Relaxed structures from a DFT study of the reaction O-H* + Mo(NtBu)2(NMe2)2 → O-Mo(NtBu)2(NMe2)* + HNMe2 (first ligand exchange) on α-cristobalite SiO2(101) with 4.9 single silanols per nm²

They can include metastable forms and reference structures, such as a clean host or a free molecule. Learned potentials proposed many of the starting structures, and made any amorphous part.

A slab (C10H39MoN3O64Si32), relaxed in r2SCAN+rVV10 with the first 40 atoms held:
149
Lattice="12.8567 0 0 -2.0524 12.6918 0 0 0 30" pbc="T T F"
H 7.08 2.814 6
H 3.353 5.987 6
H -0.375 9.16 6
H 8.755 12.333 6
H 1.73 0.184 6.474
H 10.859 3.357 6.474
H 7.132 6.53 6.474
H 3.405 9.703 6.474
O 5.86 1.102 7.332
O 2.133 4.275 7.332
O 11.262 7.448 7.332
O 7.535 10.621 7.332
Si 6.589 2.542 7.355
Si 2.862 5.715 7.355
Si -0.866 8.888 7.355
Si 8.264 12.061 7.355
Si 2.254 0.295 7.843
O 9.267 0.518 7.774
Si 11.383 3.467 7.843
O 5.539 3.691 7.774
Si 7.656 6.64 7.843
O 1.812 6.864 7.774
Si 3.929 9.813 7.843
O 10.941 10.037 7.774
O 0 2.816 7.898
O 9.129 5.989 7.898
O 5.402 9.162 7.898
O 1.675 12.335 7.898
Si 5.232 0.017 8.345
O 2.383 1.84 8.29
Si 1.505 3.19 8.345
O 11.512 5.013 8.29
Si 10.634 6.363 8.345
O 7.785 8.186 8.29
Si 6.907 9.536 8.345
O 4.058 11.358 8.29
O 7.806 2.577 8.414
O 4.078 5.75 8.414
O 0.351 8.923 8.414
O 9.481 12.096 8.414
Si 10.775 11.237 8.848
Si 9.108 1.72 8.853
O 10.408 2.678 8.863
Si 5.378 4.892 8.854
O 6.681 5.847 8.864
Si 1.65 8.066 8.856
O 2.955 9.018 8.864
O -0.775 12.189 8.866
O 5.258 0.646 9.833
O 1.524 3.828 9.824
O 10.667 7.004 9.823
O 6.932 10.168 9.826
O 10.521 10.661 10.333
O 8.941 1.153 10.357
O 5.187 4.325 10.357
O 1.456 7.506 10.361
O 0.103 2.127 11.241
O 9.211 5.316 11.21
O 5.478 8.497 11.241
O 1.759 11.649 11.206
Si 4.602 0.369 11.283
Si 0.868 3.556 11.267
Si 9.989 6.736 11.255
Si 6.264 9.916 11.267
O 3.587 1.579 11.64
O -0.162 4.751 11.617
O 8.953 7.925 11.594
O 5.25 11.123 11.603
Si 9.408 1.36 11.896
Si 5.661 4.521 11.894
Si 1.916 7.707 11.903
Si 11.046 10.826 11.853
O -0.342 10.183 11.979
O 7.14 3.925 12.134
O 3.391 7.097 12.144
O 10.878 0.753 12.163
O 9.522 2.925 12.283
O 5.76 6.084 12.293
O 2.021 9.26 12.325
Si 1.169 10.64 12.34
O -1.676 12.383 12.266
O 5.758 0.372 12.415
Si 12.438 1.09 12.382
O 2.036 3.583 12.383
Si 8.686 4.301 12.365
O 11.141 6.746 12.391
Si 4.937 7.47 12.379
O 7.426 9.921 12.392
Si -0.392 5.888 12.749
Si 8.74 9.048 12.742
O 8.342 0.589 12.829
Si 3.352 2.719 12.763
O 4.628 3.713 12.844
O 0.874 6.889 12.838
O 10.02 10.031 12.822
Si 5.054 12.238 12.768
O 1.292 11.396 13.74
O -0.154 1.771 13.843
O 8.908 5.021 13.816
O 5.144 8.172 13.842
H 0.768 1.746 14.143
O 2.959 2.068 14.2
H 9.812 4.977 14.158
O -0.734 5.175 14.177
H 8.69 7.397 14.249
H 6.059 8.21 14.154
O 8.41 8.317 14.162
H 4.792 10.557 14.196
O 4.93 11.511 14.212
H -0.378 4.291 14.319
H 3.487 1.359 14.6
H 10.259 12.265 15.317
H 5.437 2.299 15.384
H 10.072 10.506 15.411
Mo 1.293 11.338 15.677
H 6.576 1.061 15.94
C 10.13 11.422 15.998
H 2.111 7.711 16.09
H 4.19 8.997 16.159
N -0.345 11.122 16.25
N 4.159 0.075 16.296
C 5.847 1.804 16.267
N 2.255 9.789 16.338
H 0.569 8.536 16.375
H 4.123 10.745 16.461
H 9.188 11.554 16.536
H 3.207 2.604 16.618
C 1.621 8.517 16.648
C 3.663 9.79 16.703
H 6.357 2.56 16.868
C -1.562 11.349 16.989
H 0.77 0.799 17.119
C 4.738 1.136 17.092
H 11.022 9.23 17.362
C 3.679 2.164 17.496
H 1.712 8.29 17.719
H 3.78 9.597 17.778
C -1.458 12.647 17.789
C 11.104 10.156 17.934
H 2.909 1.697 18.11
H 4.145 2.965 18.075
H 4.079 12.487 18.083
H 12.528 0.137 18.343
C 5.343 0.499 18.35
H 10.19 10.284 18.518
H -0.629 12.59 18.497
H -0.907 10.071 18.618
H 2.52 12.655 18.909
H 5.77 1.272 18.992

A slab (C10H39MoN3O64Si32), relaxed in r2SCAN+rVV10 with the first 40 atoms held:
149
Lattice="12.8567 0 0 -2.0524 12.6918 0 0 0 30" pbc="T T F"
H 7.08 2.814 6
H 3.353 5.987 6
H -0.375 9.16 6
H 8.755 12.333 6
H 1.73 0.184 6.474
H 10.859 3.357 6.474
H 7.132 6.53 6.474
H 3.405 9.703 6.474
O 5.86 1.102 7.332
O 2.133 4.275 7.332
O 11.262 7.448 7.332
O 7.535 10.621 7.332
Si 6.589 2.542 7.355
Si 2.862 5.715 7.355
Si -0.866 8.888 7.355
Si 8.264 12.061 7.355
Si 2.254 0.294 7.843
O 9.266 0.518 7.774
Si 11.383 3.467 7.843
O 5.539 3.691 7.774
Si 7.656 6.64 7.843
O 1.812 6.864 7.774
Si 3.929 9.813 7.843
O 10.942 10.037 7.774
O 0 2.816 7.898
O 9.129 5.989 7.898
O 5.402 9.162 7.898
O 1.675 12.335 7.898
Si 5.232 0.017 8.345
O 2.383 1.84 8.29
Si 1.505 3.19 8.345
O 11.512 5.013 8.29
Si 10.634 6.363 8.345
O 7.785 8.186 8.29
Si 6.907 9.536 8.345
O 4.058 11.358 8.29
O 7.806 2.577 8.414
O 4.078 5.75 8.414
O 0.351 8.923 8.414
O 9.48 12.096 8.414
Si 10.775 11.238 8.847
Si 9.108 1.72 8.853
O 10.408 2.678 8.863
Si 5.377 4.89 8.853
O 6.679 5.846 8.865
Si 1.651 8.065 8.855
O 2.954 9.019 8.864
O -0.775 12.189 8.866
O 5.249 0.657 9.831
O 1.52 3.839 9.817
O 10.674 7.006 9.822
O 6.918 10.174 9.827
O 5.187 4.3 10.347
O 10.527 10.66 10.333
O 8.95 1.15 10.357
O 1.465 7.497 10.358
O 0.136 2.122 11.246
O 9.229 5.311 11.207
O 1.771 11.647 11.191
Si 4.603 0.375 11.285
Si 0.88 3.562 11.265
Si 10.003 6.733 11.256
O 5.498 8.493 11.251
Si 6.271 9.917 11.28
O -0.163 4.743 11.624
O 8.966 7.92 11.598
O 5.255 11.112 11.65
O 3.583 1.567 11.68
Si 11.062 10.822 11.849
Si 9.43 1.356 11.892
Si 5.679 4.499 11.877
Si 1.939 7.69 11.896
O -0.326 10.175 11.973
O 7.159 3.9 12.106
O 3.412 7.08 12.137
O 10.903 0.75 12.155
O 5.788 6.065 12.248
O 9.545 2.921 12.28
O 2.042 9.249 12.307
Si 1.19 10.624 12.312
O -1.658 12.375 12.272
O 5.765 0.367 12.411
Si 12.461 1.088 12.386
O 2.064 3.614 12.358
Si 8.7 4.29 12.355
O 11.155 6.748 12.393
Si 4.963 7.446 12.374
O 7.454 9.929 12.385
Si 8.756 9.046 12.742
O 8.37 0.583 12.829
Si 3.356 2.736 12.782
O 4.656 3.701 12.845
Si -0.38 5.886 12.752
O 0.891 6.882 12.833
O 10.045 10.022 12.826
Si 5.066 12.252 12.791
O 1.32 11.388 13.715
O -0.134 1.765 13.848
O 8.904 5.012 13.809
O 5.168 8.096 13.85
H 0.795 1.785 14.128
H 6.08 8.24 14.136
O 2.916 2.15 14.224
H 9.806 4.971 14.157
O -0.722 5.184 14.185
H 8.681 7.393 14.242
O 8.426 8.32 14.165
H -0.355 4.306 14.337
O 4.968 11.622 14.279
H 4.331 10.921 14.462
H 3.423 1.511 14.774
H 10.215 11.33 14.989
H 3.048 7.928 15.081
H 11.329 9.044 15.134
Mo 1.307 11.437 15.637
H 5.909 0.241 15.924
H 1.453 7.813 15.85
C 2.528 7.856 16.035
C 10.173 11.367 16.077
C 11.248 9.098 16.221
H 4.914 9.217 16.208
N 2.466 10.264 16.231
N -0.294 11.127 16.224
N 3.854 0.54 16.321
H 5.459 1.899 16.349
H 9.213 10.956 16.399
H 10.229 12.411 16.391
H 2.837 6.929 16.524
H 10.291 8.661 16.514
C 5.264 0.841 16.564
H -0.802 8.512 16.664
C -1.536 10.556 16.688
H 1.941 1.156 16.942
C 2.872 9.059 16.92
H 3.193 2.409 17.026
C 2.986 1.343 17.179
C 4.384 9.136 17.157
H 5.529 0.65 17.612
H 4.73 8.235 17.67
H 4.63 10.005 17.77
H 1.057 8.901 18.084
H 3.16 1.111 18.237
C -1.584 10.642 18.216
C 2.131 8.965 18.255
H -1.513 11.682 18.539
H 10.331 10.229 18.581
H -0.76 10.085 18.662
H 2.45 8.074 18.802
H 2.334 9.844 18.87

A slab (C10H39MoN3O64Si32), relaxed in r2SCAN+rVV10 with the first 40 atoms held:
149
Lattice="12.8567 0 0 -2.0524 12.6918 0 0 0 30" pbc="T T F"
H 7.08 2.814 6
H 3.353 5.987 6
H -0.375 9.16 6
H 8.755 12.333 6
H 1.73 0.184 6.474
H 10.859 3.357 6.474
H 7.132 6.53 6.474
H 3.405 9.703 6.474
O 5.86 1.102 7.332
O 2.133 4.275 7.332
O 11.262 7.448 7.332
O 7.535 10.621 7.332
Si 6.589 2.542 7.355
Si 2.862 5.715 7.355
Si -0.866 8.888 7.355
Si 8.264 12.061 7.355
Si 2.254 0.295 7.843
O 9.267 0.518 7.774
Si 11.383 3.467 7.843
O 5.539 3.691 7.774
Si 7.656 6.64 7.843
O 1.812 6.864 7.774
Si 3.929 9.813 7.843
O 10.941 10.037 7.774
O 0 2.816 7.898
O 9.129 5.989 7.898
O 5.402 9.162 7.898
O 1.675 12.335 7.898
Si 5.232 0.017 8.345
O 2.383 1.84 8.29
Si 1.505 3.19 8.345
O 11.512 5.013 8.29
Si 10.634 6.363 8.345
O 7.785 8.186 8.29
Si 6.907 9.536 8.345
O 4.058 11.358 8.29
O 7.806 2.577 8.414
O 4.078 5.75 8.414
O 0.351 8.923 8.414
O 9.481 12.096 8.414
Si 9.106 1.719 8.852
O 10.407 2.675 8.863
Si 5.376 4.893 8.857
O 6.681 5.846 8.865
Si 1.647 8.066 8.852
O 2.954 9.016 8.865
Si 10.782 11.24 8.85
O -0.774 12.195 8.863
O 5.264 0.663 9.819
O 1.542 3.837 9.821
O 10.627 6.993 9.832
O 6.945 10.145 9.834
O 1.414 7.509 10.35
O 8.923 1.141 10.35
O 5.173 4.339 10.363
O 10.601 10.674 10.351
O 0.055 2.177 11.199
O 1.788 11.65 11.22
Si 4.603 0.389 11.257
Si 0.858 3.584 11.253
O 9.181 5.365 11.306
Si 9.979 6.776 11.294
O 5.468 8.518 11.297
Si 6.28 9.922 11.282
O 3.561 1.578 11.592
O -0.15 4.793 11.593
O 8.983 7.998 11.645
O 5.267 11.151 11.556
Si 9.39 1.36 11.886
Si 5.64 4.522 11.905
Si 1.92 7.68 11.877
Si 11.085 10.901 11.88
O 3.388 7.042 12.037
O 10.868 0.761 12.146
O 7.11 3.902 12.128
O -0.303 10.281 12.125
O -1.645 12.471 12.245
O 9.495 2.925 12.259
O 5.744 6.076 12.336
O 2.061 9.24 12.297
O 5.76 0.416 12.383
Si 12.416 1.147 12.353
O 2.008 3.562 12.393
Si 8.648 4.295 12.406
O 11.164 6.78 12.393
Si 4.909 7.456 12.393
O 7.428 9.943 12.418
Si 1.246 10.632 12.367
Si 3.333 2.7 12.738
Si 5.036 12.239 12.734
O 8.346 0.566 12.835
O 4.594 3.704 12.839
Si -0.386 5.903 12.753
O 0.889 6.897 12.846
Si 8.782 9.13 12.797
O 10.03 10.154 12.84
O -0.192 1.855 13.806
O 1.466 11.352 13.821
O 8.792 4.908 13.902
O 5.097 8.06 13.89
H 0.724 1.829 14.118
H 4.899 8.991 14.051
O 4.743 11.437 14.1
H 3.297 1.03 14.22
O 3.006 1.949 14.153
H -0.453 4.232 14.238
H 9.685 5.094 14.218
O -0.713 5.157 14.161
H 2.372 11.307 14.154
O 8.679 8.485 14.276
H 8.001 7.819 14.421
H 8.49 12.203 14.484
H 9.891 1.901 15.091
C 8.778 12.039 15.523
H 9.834 12.296 15.634
H 6.812 2.109 15.777
H 8.648 10.98 15.752
H 5.07 2.41 15.873
Mo 4.961 11.884 16.004
C 10.161 1.701 16.129
H 6.374 8.436 16.212
N 6.539 12.572 16.23
H 11.204 1.989 16.271
C 5.918 1.93 16.373
C 9.975 0.214 16.454
N 5.667 0.501 16.518
H 3.971 7.859 16.624
H 3.596 0.688 16.809
H 9.532 2.313 16.777
N 4.697 10.409 16.912
C 6.472 8.785 17.241
C 4.468 0.23 17.291
H 7.224 9.576 17.268
H 6.05 2.404 17.355
H 2.248 11.85 17.372
C 4.066 8.206 17.654
C 5.125 9.309 17.747
H 6.814 7.953 17.861
C 8.275 12.633 17.919
H 3.096 8.576 17.988
H 11.369 0.208 18.11
H 8.139 11.577 18.153
H 4.55 0.656 18.3
H 4.351 7.358 18.281
H 9.689 0.53 18.58
C 5.252 9.813 19.187
H 5.995 10.611 19.243
H 4.296 10.206 19.538
H 5.558 9 19.848

A slab (C12H46MoN4O64Si32), relaxed in r2SCAN+rVV10 with the first 40 atoms held:
159
Lattice="12.8567 0 0 -2.0524 12.6918 0 0 0 27.5" pbc="T T F"
H 7.08 2.814 6
H 3.353 5.987 6
H -0.375 9.16 6
H 8.755 12.333 6
H 1.73 0.184 6.474
H 10.859 3.357 6.474
H 7.132 6.53 6.474
H 3.405 9.703 6.474
O 5.86 1.102 7.332
O 2.133 4.275 7.332
O 11.262 7.448 7.332
O 7.535 10.621 7.332
Si 6.589 2.542 7.355
Si 2.862 5.715 7.355
Si -0.866 8.888 7.355
Si 8.264 12.061 7.355
Si 2.254 0.295 7.843
O 9.267 0.518 7.773
Si 11.383 3.467 7.843
O 5.539 3.691 7.773
Si 7.656 6.64 7.843
O 1.812 6.864 7.773
Si 3.929 9.813 7.843
O 10.941 10.037 7.773
O 0 2.816 7.898
O 9.129 5.989 7.898
O 5.402 9.162 7.898
O 1.675 12.335 7.898
Si 5.232 0.017 8.345
O 2.383 1.84 8.29
Si 1.505 3.19 8.345
O 11.512 5.013 8.29
Si 10.634 6.363 8.345
O 7.785 8.186 8.29
Si 6.907 9.536 8.345
O 4.058 11.358 8.29
O 7.806 2.577 8.414
O 4.078 5.75 8.414
O 0.351 8.923 8.414
O 9.481 12.096 8.414
Si 9.105 1.72 8.853
O 10.406 2.676 8.865
Si 5.375 4.892 8.856
O 6.682 5.844 8.866
Si 1.65 8.072 8.866
O 2.963 9.011 8.86
Si 10.776 11.236 8.851
O -0.779 12.192 8.864
O 5.302 0.651 9.819
O 1.516 3.806 9.838
O 10.661 6.994 9.827
O 6.945 10.163 9.827
O 10.523 10.654 10.335
O 8.918 1.158 10.361
O 5.16 4.346 10.364
O 1.452 7.585 10.398
O 1.743 11.632 11.116
Si 4.562 0.354 11.222
O 9.171 5.324 11.214
O 5.476 8.477 11.23
Si 6.251 9.902 11.248
O -0.008 2.181 11.255
Si 0.845 3.561 11.281
Si 9.965 6.739 11.25
O 3.556 1.59 11.489
O -0.123 4.812 11.619
O 8.937 7.944 11.569
O 5.225 11.11 11.554
Si 9.346 1.363 11.908
Si 5.577 4.517 11.919
Si 11.033 10.854 11.86
Si 1.866 7.831 11.952
O -0.354 10.253 12.037
O 10.809 0.77 12.218
O 7.075 3.967 12.16
O 3.337 7.206 12.215
O -1.742 12.423 12.236
O 9.425 2.925 12.314
O 5.709 0.379 12.381
Si 12.373 1.119 12.394
O 1.989 3.5 12.423
Si 8.625 4.324 12.373
O 5.646 6.075 12.36
O 11.099 6.744 12.401
Si 4.898 7.503 12.399
O 1.974 9.364 12.426
O 7.393 9.926 12.397
Si 1.148 10.792 12.413
Si 3.315 2.607 12.725
Si 8.724 9.061 12.722
Si 4.981 12.224 12.701
O 8.282 0.554 12.829
O 4.553 3.661 12.834
Si -0.4 5.932 12.755
O 9.986 10.06 12.825
O 0.819 6.983 12.863
O 1.282 11.69 13.697
O 8.874 5.056 13.819
O 5.181 8.264 13.832
H 3.163 0.74 13.948
O -0.201 1.773 13.864
H 4.986 10.421 14.004
O 3.045 1.728 14.061
H 9.792 5.025 14.127
H 6.102 8.238 14.132
O 8.385 8.295 14.13
O 4.788 11.368 14.101
H 0.722 1.71 14.154
O -0.737 5.194 14.173
H 8.667 7.373 14.189
H 6.705 2.502 14.298
H -0.375 4.31 14.299
H 2.363 11.412 14.908
H 7.192 12.089 14.928
H 9.042 2.053 15.195
H 3.351 9.236 15.243
H 8.055 10.557 15.16
C 6.418 2.867 15.284
H 6.61 3.942 15.323
H 5.35 2.688 15.412
H 1.604 9.314 15.504
C 7.498 11.352 15.664
C 2.573 9.646 15.888
N 2.632 11.122 15.889
N 6.98 0.735 16.205
C 8.722 2.39 16.181
H 8.938 3.457 16.27
H 0.581 11.407 16.255
C 7.22 2.146 16.369
N 6.347 10.792 16.36
H 8.184 11.832 16.376
Mo 4.637 11.747 16.541
H 3.671 0.071 16.739
H 7.289 8.954 16.708
C 1.537 11.676 16.71
H 9.294 1.847 16.937
H 2.708 9.272 16.905
C 6.752 9.731 17.266
H 5.887 9.276 17.746
H 1.602 11.281 17.723
C 6.774 2.608 17.756
H 5.707 2.426 17.89
H 6.961 3.678 17.871
H 7.431 10.107 18.045
N 4.308 11.505 18.236
H 7.324 2.074 18.533
H 2.184 12.468 19.622
H 5.556 0.952 19.692
H 2.704 9.975 19.742
C 4.166 11.578 19.665
H 7.964 0.155 19.879
H 4.381 9.431 19.907
H 6.259 11.116 20.005
C 3.165 12.673 20.051
C 3.675 10.218 20.177
C 5.542 11.896 20.264
H 5.115 0.025 21.137
H 3.57 10.235 21.264
H 5.472 11.961 21.352

A slab (C12H46MoN4O64Si32), relaxed in r2SCAN+rVV10 with the first 40 atoms held:
159
Lattice="12.8567 0 0 -2.0524 12.6918 0 0 0 27.5" pbc="T T F"
H 7.08 2.814 6
H 3.353 5.987 6
H -0.375 9.16 6
H 8.755 12.333 6
H 1.73 0.184 6.474
H 10.859 3.357 6.474
H 7.132 6.53 6.474
H 3.405 9.703 6.474
O 5.86 1.102 7.332
O 2.133 4.275 7.332
O 11.262 7.448 7.332
O 7.535 10.621 7.332
Si 6.589 2.542 7.355
Si 2.862 5.715 7.355
Si -0.866 8.888 7.355
Si 8.264 12.061 7.355
Si 2.254 0.295 7.843
O 9.267 0.518 7.773
Si 11.383 3.467 7.843
O 5.539 3.691 7.773
Si 7.656 6.64 7.843
O 1.812 6.864 7.773
Si 3.929 9.813 7.843
O 10.941 10.037 7.773
O 0 2.816 7.898
O 9.129 5.989 7.898
O 5.402 9.162 7.898
O 1.675 12.335 7.898
Si 5.232 0.017 8.345
O 2.383 1.84 8.29
Si 1.505 3.19 8.345
O 11.512 5.013 8.29
Si 10.634 6.363 8.345
O 7.785 8.186 8.29
Si 6.907 9.536 8.345
O 4.058 11.358 8.29
O 7.806 2.577 8.414
O 4.078 5.75 8.414
O 0.351 8.923 8.414
O 9.481 12.096 8.414
Si 9.105 1.72 8.853
O 10.406 2.676 8.864
Si 5.376 4.891 8.857
O 6.681 5.844 8.866
Si 1.651 8.072 8.865
O 2.963 9.012 8.86
Si 10.775 11.236 8.85
O -0.779 12.191 8.864
O 5.303 0.657 9.816
O 1.518 3.805 9.839
O 10.658 6.999 9.826
O 6.94 10.164 9.827
O 10.517 10.653 10.332
O 8.918 1.158 10.361
O 5.167 4.339 10.366
O 1.458 7.582 10.397
O 1.737 11.64 11.105
Si 4.558 0.361 11.215
O 9.172 5.324 11.205
Si 9.963 6.741 11.249
O 5.477 8.479 11.234
Si 6.248 9.907 11.249
O -0.008 2.187 11.26
Si 0.848 3.565 11.284
O 3.55 1.596 11.479
O -0.115 4.819 11.62
O 8.935 7.944 11.579
O 5.218 11.111 11.558
Si 9.344 1.362 11.909
Si 5.584 4.512 11.922
Si 11.031 10.856 11.855
Si 1.871 7.835 11.95
O -0.357 10.252 12.025
O 10.808 0.769 12.217
O 7.083 3.971 12.177
O 3.34 7.214 12.227
O -1.74 12.425 12.228
O 9.429 2.925 12.312
O 5.702 0.39 12.376
Si 12.372 1.12 12.394
O 1.994 3.505 12.425
Si 8.636 4.328 12.373
O 5.643 6.072 12.354
O 11.102 6.748 12.397
Si 4.904 7.503 12.403
O 1.975 9.372 12.413
O 7.392 9.934 12.397
Si 1.144 10.796 12.399
Si 3.317 2.606 12.723
Si 8.722 9.068 12.725
Si 4.969 12.229 12.701
O 8.278 0.55 12.825
O 4.564 3.651 12.839
Si -0.397 5.94 12.753
O 9.986 10.064 12.824
O 0.82 6.994 12.864
O 1.275 11.69 13.686
O 8.902 5.074 13.807
O 5.203 8.251 13.838
H 3.167 0.73 13.939
O -0.199 1.765 13.867
H 5.022 10.452 14.029
O 3.05 1.719 14.054
H 9.822 5.046 14.11
H 6.129 8.226 14.126
O 8.379 8.316 14.14
O 4.749 11.382 14.101
H 0.724 1.699 14.155
O -0.733 5.206 14.174
H 8.673 7.398 14.211
H -0.364 4.325 14.305
H 6.375 2.509 14.459
H 2.285 11.28 14.887
H 8.055 2.486 15.022
H 7.018 12.311 15.05
H 7.948 10.805 15.105
H 3.341 9.107 15.154
C 7.037 2.783 15.281
H 7.014 3.868 15.4
H 1.585 9.115 15.37
C 7.377 11.522 15.704
C 2.532 9.462 15.794
N 2.541 10.937 15.859
H 4.484 2.277 16.108
H 0.474 11.124 16.201
N 6.617 0.672 16.331
N 6.273 10.853 16.379
H 8.068 11.96 16.438
C 6.592 2.094 16.572
H 7.335 9.065 16.633
Mo 4.483 11.648 16.579
C 1.411 11.42 16.679
H 1.446 12.508 16.736
H 2.653 9.049 16.797
C 5.164 2.518 16.927
H 5.129 3.596 17.098
C 6.758 9.781 17.232
H 8.57 2.088 17.456
C 7.562 2.419 17.711
H 5.931 9.253 17.702
H 1.477 11.002 17.682
H 4.826 2.01 17.832
H 7.582 3.496 17.887
H 7.423 10.167 18.019
N 4.154 11.296 18.255
H 7.256 1.92 18.632
H 2.099 12.489 19.536
H 5.588 0.815 19.695
H 2.336 9.942 19.709
C 3.963 11.382 19.676
H 3.943 9.225 19.903
H 5.829 12.455 19.94
C 3.07 12.577 20.024
H 5.979 10.699 20.1
C 3.318 10.08 20.165
C 5.344 11.556 20.323
H 2.913 12.63 21.103
H 3.192 10.102 21.25
H 5.241 11.645 21.407

A slab (C12H46MoN4O64Si32), relaxed in r2SCAN+rVV10 with the first 40 atoms held:
159
Lattice="12.8567 0 0 -2.0524 12.6918 0 0 0 27.5" pbc="T T F"
H 7.08 2.814 6
H 3.353 5.987 6
H -0.375 9.16 6
H 8.755 12.333 6
H 1.73 0.184 6.474
H 10.859 3.357 6.474
H 7.132 6.53 6.474
H 3.405 9.703 6.474
O 5.86 1.102 7.332
O 2.133 4.275 7.332
O 11.262 7.448 7.332
O 7.535 10.621 7.332
Si 6.589 2.542 7.355
Si 2.862 5.715 7.355
Si -0.866 8.888 7.355
Si 8.264 12.061 7.355
Si 2.254 0.295 7.843
O 9.267 0.518 7.773
Si 11.383 3.467 7.843
O 5.539 3.691 7.773
Si 7.656 6.64 7.843
O 1.812 6.864 7.773
Si 3.929 9.813 7.843
O 10.941 10.037 7.773
O 0 2.816 7.898
O 9.129 5.989 7.898
O 5.402 9.162 7.898
O 1.675 12.335 7.898
Si 5.232 0.017 8.345
O 2.383 1.84 8.29
Si 1.505 3.19 8.345
O 11.512 5.013 8.29
Si 10.634 6.363 8.345
O 7.785 8.186 8.29
Si 6.907 9.536 8.345
O 4.058 11.358 8.29
O 7.806 2.577 8.414
O 4.078 5.75 8.414
O 0.351 8.923 8.414
O 9.481 12.096 8.414
Si 9.106 1.72 8.854
O 10.408 2.676 8.863
Si 5.378 4.891 8.851
O 6.679 5.848 8.863
Si 1.648 8.064 8.851
O 2.953 9.017 8.864
Si 10.783 11.238 8.855
O -0.776 12.198 8.863
O 5.239 0.677 9.811
O 1.524 3.836 9.822
O 10.66 7.019 9.816
O 6.905 10.154 9.837
O 5.194 4.302 10.346
O 1.429 7.479 10.34
O 8.925 1.163 10.361
O 10.624 10.672 10.363
O 0.043 2.201 11.247
O 9.154 5.388 11.209
Si 9.961 6.794 11.245
O 1.738 11.711 11.242
Si 4.57 0.441 11.253
Si 0.84 3.611 11.259
O 5.422 8.583 11.343
Si 6.234 9.984 11.297
O 3.54 1.647 11.577
O -0.175 4.825 11.578
O 8.96 8.018 11.566
O 5.267 11.238 11.593
Si 9.377 1.403 11.899
Si 5.644 4.548 11.882
Si 1.906 7.697 11.873
Si 11.075 10.905 11.904
O 3.364 7.054 12.101
O 10.843 0.792 12.183
O 9.505 2.978 12.248
O 7.118 3.951 12.172
O 5.756 6.119 12.215
O 2.044 9.264 12.222
O -0.31 10.321 12.21
O -1.691 12.476 12.265
O 5.731 0.491 12.368
Si 12.394 1.163 12.391
O 1.994 3.63 12.394
Si 8.665 4.351 12.36
O 11.108 6.794 12.386
Si 4.891 7.474 12.404
O 7.416 9.989 12.41
Si 1.257 10.661 12.39
Si 3.319 2.763 12.731
Si -0.421 5.936 12.732
Si 8.74 9.12 12.736
O 4.589 3.761 12.829
O 0.841 6.939 12.834
O 10.006 10.123 12.836
Si 4.999 12.327 12.778
O 8.316 0.658 12.862
O 8.921 5.06 13.812
O 1.578 11.317 13.848
O -0.216 1.846 13.854
O 5.001 8.023 13.923
O 2.973 2.035 14.15
H 9.845 5.057 14.106
O -0.784 5.194 14.139
H 2.512 11.289 14.119
H 0.698 1.819 14.169
H 8.698 7.441 14.222
H 5.867 8.307 14.233
O 8.45 8.371 14.152
O 4.657 11.62 14.169
H 3.361 1.167 14.311
H -0.415 4.316 14.285
H 6.656 2.431 14.426
H 8.009 11.283 14.924
H 5.361 11.535 14.95
H 5.596 1.294 15.272
C 6.257 2.148 15.407
H 9.712 0.226 15.489
H 8.737 3.169 15.543
H 5.674 2.997 15.789
H 6.812 9.437 15.819
C 7.655 11.866 15.782
N 6.301 11.446 16.149
H 1.476 12.334 16.16
N 7.342 1.806 16.311
C 8.265 2.912 16.498
H 5.243 9.696 16.628
C 6.274 10.044 16.558
H 2.452 10.084 16.643
H 8.362 11.727 16.609
H 7.736 3.808 16.85
H 9.036 2.647 17.218
C 1.394 12.559 17.225
Mo 7.409 0.14 17.314
H 3.584 0.939 17.376
H 6.769 9.887 17.525
N 3.75 12.193 17.578
H 0.388 12.285 17.551
C 2.309 10.271 17.708
H 1.315 9.918 17.991
C 2.445 11.768 18.013
H 3.054 9.701 18.266
N 8.397 0.389 18.745
C 2.275 12.02 19.512
H 8.805 12.585 19.578
H 4.451 0.39 19.734
H 1.28 11.709 19.836
H 9.943 2.23 19.867
H 7.791 11.182 19.951
C 8.818 0.393 20.121
H 3.018 11.46 20.081
C 8.02 12.21 20.237
H 8.269 2.473 20.392
C 9.15 1.839 20.507
H 5.399 11.521 20.728
H 6.816 0.465 20.942
C 5.659 12.539 21.024
H 8.393 12.213 21.263
H 9.484 1.889 21.545
H 5.984 12.528 22.066
